Relaxed structures from a DFT study of cyclo[CCHCH2CH(O)CHCH] adsorbed on Ru(10-15)

They can include metastable forms and reference structures, such as a clean host or a free molecule. Learned potentials proposed many of the starting structures, and made any amorphous part.

A slab (C6H6ORu80), relaxed in rev-vdW-DF2 with the first 40 atoms held:
93
Lattice="12.5651 0 0 -1.1695 10.7792 0 0 0 25" pbc="T T F"
Ru 6.883 0.747 6
Ru 6.591 3.442 6
Ru 6.299 6.136 6
Ru 6.006 8.831 6
Ru 0.308 0.034 6.134
Ru 0.016 2.728 6.134
Ru -0.276 5.423 6.134
Ru -0.569 8.118 6.134
Ru 4.544 1.856 6.803
Ru 4.252 4.551 6.803
Ru 3.96 7.246 6.803
Ru 3.667 9.941 6.803
Ru 10.535 1.143 6.937
Ru 10.242 3.838 6.937
Ru 9.95 6.533 6.937
Ru 9.657 9.227 6.937
Ru 2.498 0.271 7.607
Ru 2.205 2.966 7.607
Ru 1.913 5.661 7.607
Ru 1.621 8.355 7.607
Ru 8.196 2.252 7.741
Ru 7.903 4.947 7.741
Ru 7.611 7.642 7.741
Ru 7.318 10.337 7.741
Ru 0.159 1.381 8.411
Ru -0.134 4.075 8.411
Ru -0.426 6.77 8.411
Ru -0.718 9.465 8.411
Ru 6.149 0.667 8.544
Ru 5.857 3.362 8.544
Ru 5.564 6.057 8.544
Ru 5.272 8.752 8.544
Ru 10.385 2.49 9.214
Ru 10.092 5.185 9.214
Ru 9.8 7.88 9.214
Ru 9.508 10.574 9.214
Ru 3.81 1.777 9.348
Ru 3.518 4.471 9.348
Ru 3.225 7.166 9.348
Ru 2.933 9.861 9.348
Ru 8.346 0.904 10.014
Ru 8.054 3.604 10.014
Ru 7.765 6.294 10.009
Ru 7.473 8.989 10.023
Ru 1.766 0.192 10.114
Ru 1.477 2.888 10.115
Ru 1.181 5.579 10.11
Ru 0.887 8.275 10.112
Ru 5.993 2.012 10.776
Ru 5.711 4.711 10.788
Ru 5.412 7.403 10.792
Ru 5.106 10.102 10.806
Ru 11.967 1.302 10.935
Ru 11.674 3.994 10.936
Ru 11.386 6.687 10.932
Ru 11.092 9.381 10.934
Ru 3.916 0.447 11.637
Ru 3.04 8.495 11.609
Ru 9.621 2.407 11.741
Ru 3.65 3.106 11.659
Ru 9.338 5.101 11.742
Ru 3.336 5.809 11.654
Ru 9.046 7.792 11.741
Ru 8.74 10.494 11.743
Ru 1.571 1.533 12.325
Ru 1.276 4.223 12.329
Ru 0.999 6.922 12.319
Ru 0.691 9.617 12.314
Ru 7.569 0.849 12.455
Ru 7.246 3.503 12.469
Ru 6.964 6.218 12.471
Ru 6.705 8.913 12.469
Ru 11.887 2.654 13.081
Ru 11.596 5.35 13.08
Ru 11.304 8.041 13.078
Ru 11.007 10.736 13.079
Ru 5.044 4.655 13.225
Ru 5.317 1.957 13.32
Ru 4.783 7.22 13.301
Ru 4.385 10.002 13.298
C 4.721 8.576 14.847
H 2.509 8.459 14.899
H 6.801 9.229 14.861
C 5.758 9.553 15.035
H 3.4 0.134 15.121
C 3.383 9.095 15.057
O 5.493 1.844 15.236
C 3.238 10.493 15.21
C 5.403 0.596 15.922
H 7.567 0.644 15.922
C 5.602 10.673 16.049
H 5.022 0.843 16.935
H 5.708 10.257 17.067

A slab (C6H6ORu80), relaxed in rev-vdW-DF2 with the first 40 atoms held:
93
Lattice="12.5651 0 0 -1.1695 10.7792 0 0 0 25" pbc="T T F"
Ru 6.883 0.747 6
Ru 6.591 3.442 6
Ru 6.299 6.136 6
Ru 6.006 8.831 6
Ru 0.308 0.034 6.134
Ru 0.016 2.728 6.134
Ru -0.276 5.423 6.134
Ru -0.569 8.118 6.134
Ru 4.544 1.856 6.803
Ru 4.252 4.551 6.803
Ru 3.96 7.246 6.803
Ru 3.667 9.941 6.803
Ru 10.535 1.143 6.937
Ru 10.242 3.838 6.937
Ru 9.95 6.533 6.937
Ru 9.657 9.227 6.937
Ru 2.498 0.271 7.607
Ru 2.205 2.966 7.607
Ru 1.913 5.661 7.607
Ru 1.621 8.355 7.607
Ru 8.196 2.252 7.741
Ru 7.903 4.947 7.741
Ru 7.611 7.642 7.741
Ru 7.318 10.337 7.741
Ru 0.159 1.381 8.411
Ru -0.134 4.075 8.411
Ru -0.426 6.77 8.411
Ru -0.718 9.465 8.411
Ru 6.149 0.667 8.544
Ru 5.857 3.362 8.544
Ru 5.564 6.057 8.544
Ru 5.272 8.752 8.544
Ru 10.385 2.49 9.214
Ru 10.092 5.185 9.214
Ru 9.8 7.88 9.214
Ru 9.508 10.574 9.214
Ru 3.81 1.777 9.348
Ru 3.518 4.471 9.348
Ru 3.225 7.166 9.348
Ru 2.933 9.861 9.348
Ru 8.362 0.892 10.03
Ru 8.05 3.595 10.007
Ru 7.748 6.283 10.009
Ru 7.484 8.998 10.026
Ru 1.763 0.196 10.105
Ru 1.48 2.889 10.11
Ru 1.185 5.588 10.117
Ru 0.888 8.275 10.114
Ru 6.011 2.011 10.796
Ru 5.674 4.685 10.763
Ru 5.42 7.405 10.792
Ru 5.122 10.11 10.792
Ru 11.976 1.317 10.927
Ru 11.678 3.999 10.933
Ru 11.384 6.694 10.947
Ru 11.107 9.377 10.936
Ru 3.639 3.134 11.646
Ru 3.353 5.815 11.647
Ru 3.047 8.511 11.634
Ru 3.925 0.43 11.651
Ru 9.627 2.425 11.729
Ru 9.349 5.068 11.698
Ru 9.05 7.759 11.761
Ru 8.721 10.498 11.842
Ru 1.595 1.538 12.327
Ru 1.276 4.24 12.323
Ru 0.992 6.937 12.347
Ru 0.72 9.628 12.326
Ru 7.525 0.85 12.477
Ru 7.255 3.529 12.464
Ru 6.967 6.206 12.508
Ru 6.649 8.909 12.501
Ru 11.91 2.682 13.081
Ru 11.633 5.331 13.099
Ru 11.345 8.104 13.136
Ru 11.078 10.766 13.056
Ru 5.306 1.953 13.226
Ru 5.025 4.638 13.226
Ru 4.668 7.315 13.246
Ru 4.386 10.057 13.227
C 7.894 7.405 13.863
O 9.27 10.62 13.956
C 9.327 7.334 14.153
H 9.674 6.298 14.324
C 7.101 8.412 14.548
C 10.035 8.407 14.814
H 6.162 8.013 14.997
C 9.247 9.69 15.062
C 7.799 9.394 15.471
H 7.245 10.345 15.538
H 10.695 8.116 15.646
H 9.73 10.235 15.893
H 7.828 8.966 16.492

A slab (C6H6ORu80), relaxed in rev-vdW-DF2 with the first 40 atoms held:
93
Lattice="12.5651 0 0 -1.1695 10.7792 0 0 0 25" pbc="T T F"
Ru 6.883 0.747 6
Ru 6.591 3.442 6
Ru 6.299 6.136 6
Ru 6.006 8.831 6
Ru 0.308 0.034 6.134
Ru 0.016 2.728 6.134
Ru -0.276 5.423 6.134
Ru -0.569 8.118 6.134
Ru 4.544 1.856 6.803
Ru 4.252 4.551 6.803
Ru 3.96 7.246 6.803
Ru 3.667 9.941 6.803
Ru 10.535 1.143 6.937
Ru 10.242 3.838 6.937
Ru 9.95 6.533 6.937
Ru 9.657 9.227 6.937
Ru 2.498 0.271 7.607
Ru 2.205 2.966 7.607
Ru 1.913 5.661 7.607
Ru 1.621 8.355 7.607
Ru 8.196 2.252 7.741
Ru 7.903 4.947 7.741
Ru 7.611 7.642 7.741
Ru 7.318 10.337 7.741
Ru 0.159 1.381 8.411
Ru -0.134 4.075 8.411
Ru -0.426 6.77 8.411
Ru -0.718 9.465 8.411
Ru 6.149 0.667 8.544
Ru 5.857 3.362 8.544
Ru 5.564 6.057 8.544
Ru 5.272 8.752 8.544
Ru 10.385 2.49 9.214
Ru 10.092 5.185 9.214
Ru 9.8 7.88 9.214
Ru 9.508 10.574 9.214
Ru 3.81 1.777 9.348
Ru 3.518 4.471 9.348
Ru 3.225 7.166 9.348
Ru 2.933 9.861 9.348
Ru 8.341 0.903 10.024
Ru 8.062 3.595 10.006
Ru 7.761 6.296 10.005
Ru 7.472 8.993 10.004
Ru 1.762 0.189 10.101
Ru 1.473 2.899 10.093
Ru 1.182 5.583 10.13
Ru 0.881 8.277 10.109
Ru 5.994 2.023 10.811
Ru 5.721 4.709 10.79
Ru 5.425 7.41 10.792
Ru 5.114 10.091 10.812
Ru 11.962 1.303 10.909
Ru 11.662 3.988 10.949
Ru 11.377 6.682 10.934
Ru 11.094 9.365 10.927
Ru 3.917 0.404 11.646
Ru 3.629 3.135 11.617
Ru 3.336 5.812 11.64
Ru 3.031 8.496 11.629
Ru 9.633 2.408 11.742
Ru 9.337 5.097 11.742
Ru 9.045 7.792 11.748
Ru 8.739 10.484 11.746
Ru 1.585 1.586 12.288
Ru 1.279 4.24 12.319
Ru 0.972 6.909 12.324
Ru 0.696 9.629 12.37
Ru 7.543 0.802 12.487
Ru 7.299 3.543 12.459
Ru 6.963 6.213 12.474
Ru 6.723 8.881 12.466
Ru 11.911 2.596 13.147
Ru 11.591 5.345 13.088
Ru 11.25 8.014 13.084
Ru 10.924 10.774 13.081
Ru 5.026 4.648 13.213
Ru 4.731 7.333 13.216
Ru 5.286 1.971 13.253
Ru 4.394 9.998 13.267
C 2.504 10.566 13.953
C 3.618 1.233 14.287
C 2.246 1.818 14.34
C 1.41 9.763 14.448
H 2.271 2.889 14.604
H 1.625 8.701 14.631
O -0.102 1.132 14.721
H 4.317 1.522 15.147
C 1.253 1.073 15.251
C 0.538 10.405 15.524
H -0.347 9.781 15.733
H 1.185 1.603 16.22
H 1.13 10.425 16.461

A slab (C6H6ORu80), relaxed in rev-vdW-DF2 with the first 40 atoms held:
93
Lattice="12.5651 0 0 -1.1695 10.7792 0 0 0 25" pbc="T T F"
Ru 6.883 0.747 6
Ru 6.591 3.442 6
Ru 6.299 6.136 6
Ru 6.006 8.831 6
Ru 0.308 0.034 6.134
Ru 0.016 2.728 6.134
Ru -0.276 5.423 6.134
Ru -0.569 8.118 6.134
Ru 4.544 1.856 6.803
Ru 4.252 4.551 6.803
Ru 3.96 7.246 6.803
Ru 3.667 9.941 6.803
Ru 10.535 1.143 6.937
Ru 10.242 3.838 6.937
Ru 9.95 6.533 6.937
Ru 9.657 9.227 6.937
Ru 2.498 0.271 7.607
Ru 2.205 2.966 7.607
Ru 1.913 5.661 7.607
Ru 1.621 8.355 7.607
Ru 8.196 2.252 7.741
Ru 7.903 4.947 7.741
Ru 7.611 7.642 7.741
Ru 7.318 10.337 7.741
Ru 0.159 1.381 8.411
Ru -0.134 4.075 8.411
Ru -0.426 6.77 8.411
Ru -0.718 9.465 8.411
Ru 6.149 0.667 8.544
Ru 5.857 3.362 8.544
Ru 5.564 6.057 8.544
Ru 5.272 8.752 8.544
Ru 10.385 2.49 9.214
Ru 10.092 5.185 9.214
Ru 9.8 7.88 9.214
Ru 9.508 10.574 9.214
Ru 3.81 1.777 9.348
Ru 3.518 4.471 9.348
Ru 3.225 7.166 9.348
Ru 2.933 9.861 9.348
Ru 8.337 0.905 10.019
Ru 8.054 3.592 10.004
Ru 7.762 6.295 10.005
Ru 7.473 8.987 9.986
Ru 1.768 0.19 10.113
Ru 1.473 2.886 10.105
Ru 1.182 5.581 10.108
Ru 0.896 8.272 10.115
Ru 5.991 2.023 10.785
Ru 5.719 4.706 10.79
Ru 5.413 7.388 10.773
Ru 5.129 10.092 10.822
Ru 11.969 1.297 10.932
Ru 11.678 3.994 10.929
Ru 11.388 6.688 10.93
Ru 11.096 9.384 10.932
Ru 3.927 0.417 11.609
Ru 3.627 3.128 11.641
Ru 9.63 2.414 11.748
Ru 9.335 5.102 11.739
Ru 3.336 5.811 11.659
Ru 9.049 7.796 11.739
Ru 3.052 8.536 11.657
Ru 8.765 10.496 11.705
Ru 1.572 1.535 12.317
Ru 1.288 4.236 12.321
Ru 0.993 6.919 12.326
Ru 0.709 9.615 12.32
Ru 7.253 3.505 12.466
Ru 6.967 6.197 12.46
Ru 6.715 8.813 12.473
Ru 7.614 0.861 12.626
Ru 11.884 2.652 13.075
Ru 11.597 5.347 13.076
Ru 11.301 8.046 13.079
Ru 11.027 10.739 13.081
Ru 5.253 2.054 13.238
Ru 5.03 4.628 13.215
Ru 4.677 7.292 13.217
Ru 4.42 9.94 13.363
C 6.555 9.537 14.329
C 8.423 0.038 14.479
H 9.519 0.054 14.48
O 5.192 0.729 14.737
C 7.642 1.147 14.9
H 8.145 2.075 15.185
C 5.49 9.224 15.211
H 5.249 8.164 15.421
C 6.334 0.828 15.64
C 5.215 10.233 16.313
H 6.107 1.632 16.359
H 4.253 10.039 16.81
H 6.011 10.207 17.079

A slab (C6H6ORu80), relaxed in rev-vdW-DF2 with the first 40 atoms held:
93
Lattice="12.5651 0 0 -1.1695 10.7792 0 0 0 25" pbc="T T F"
Ru 6.883 0.747 6
Ru 6.591 3.442 6
Ru 6.299 6.136 6
Ru 6.006 8.831 6
Ru 0.308 0.034 6.134
Ru 0.016 2.728 6.134
Ru -0.276 5.423 6.134
Ru -0.569 8.118 6.134
Ru 4.544 1.856 6.803
Ru 4.252 4.551 6.803
Ru 3.96 7.246 6.803
Ru 3.667 9.941 6.803
Ru 10.535 1.143 6.937
Ru 10.242 3.838 6.937
Ru 9.95 6.533 6.937
Ru 9.657 9.227 6.937
Ru 2.498 0.271 7.607
Ru 2.205 2.966 7.607
Ru 1.913 5.661 7.607
Ru 1.621 8.355 7.607
Ru 8.196 2.252 7.741
Ru 7.903 4.947 7.741
Ru 7.611 7.642 7.741
Ru 7.318 10.337 7.741
Ru 0.159 1.381 8.411
Ru -0.134 4.075 8.411
Ru -0.426 6.77 8.411
Ru -0.718 9.465 8.411
Ru 6.149 0.667 8.544
Ru 5.857 3.362 8.544
Ru 5.564 6.057 8.544
Ru 5.272 8.752 8.544
Ru 10.385 2.49 9.214
Ru 10.092 5.185 9.214
Ru 9.8 7.88 9.214
Ru 9.508 10.574 9.214
Ru 3.81 1.777 9.348
Ru 3.518 4.471 9.348
Ru 3.225 7.166 9.348
Ru 2.933 9.861 9.348
Ru 8.341 0.909 9.991
Ru 8.063 3.606 10.045
Ru 7.78 6.286 10.034
Ru 7.453 8.974 9.997
Ru 1.769 0.19 10.117
Ru 1.469 2.887 10.117
Ru 1.181 5.593 10.101
Ru 0.882 8.278 10.122
Ru 5.992 2.017 10.802
Ru 5.701 4.708 10.783
Ru 5.421 7.403 10.799
Ru 5.109 10.075 10.793
Ru 11.968 1.295 10.94
Ru 11.691 3.987 10.929
Ru 11.388 6.707 10.956
Ru 11.09 9.406 10.954
Ru 3.93 0.423 11.639
Ru 3.634 3.11 11.631
Ru 3.046 8.528 11.639
Ru 3.345 5.816 11.652
Ru 9.046 7.819 11.729
Ru 8.746 10.465 11.669
Ru 9.625 2.382 11.771
Ru 9.292 5.098 11.839
Ru 1.578 1.531 12.331
Ru 1.321 4.288 12.324
Ru 1.004 6.92 12.339
Ru 0.704 9.614 12.333
Ru 7.564 0.784 12.472
Ru 7.27 3.473 12.537
Ru 6.938 6.218 12.477
Ru 6.667 8.872 12.471
Ru 12.055 2.692 13.107
Ru 11.649 5.345 13.089
Ru 11.332 8.1 13.101
Ru 11.957 0.047 13.181
Ru 5.264 1.922 13.24
Ru 5.005 4.625 13.228
Ru 4.714 7.325 13.231
Ru 4.43 10.012 13.232
C 9.168 1.709 13.866
O 9.83 4.976 13.891
H 8.547 0.755 14.111
C 10.593 1.423 14.16
C 8.457 2.941 14.329
C 9.314 4.065 14.891
C 11.229 2.369 15.049
H 7.649 2.704 15.044
H 8.671 4.696 15.531
H 12.098 2.021 15.622
C 10.45 3.479 15.736
H 11.134 4.283 16.055
H 9.991 3.073 16.66
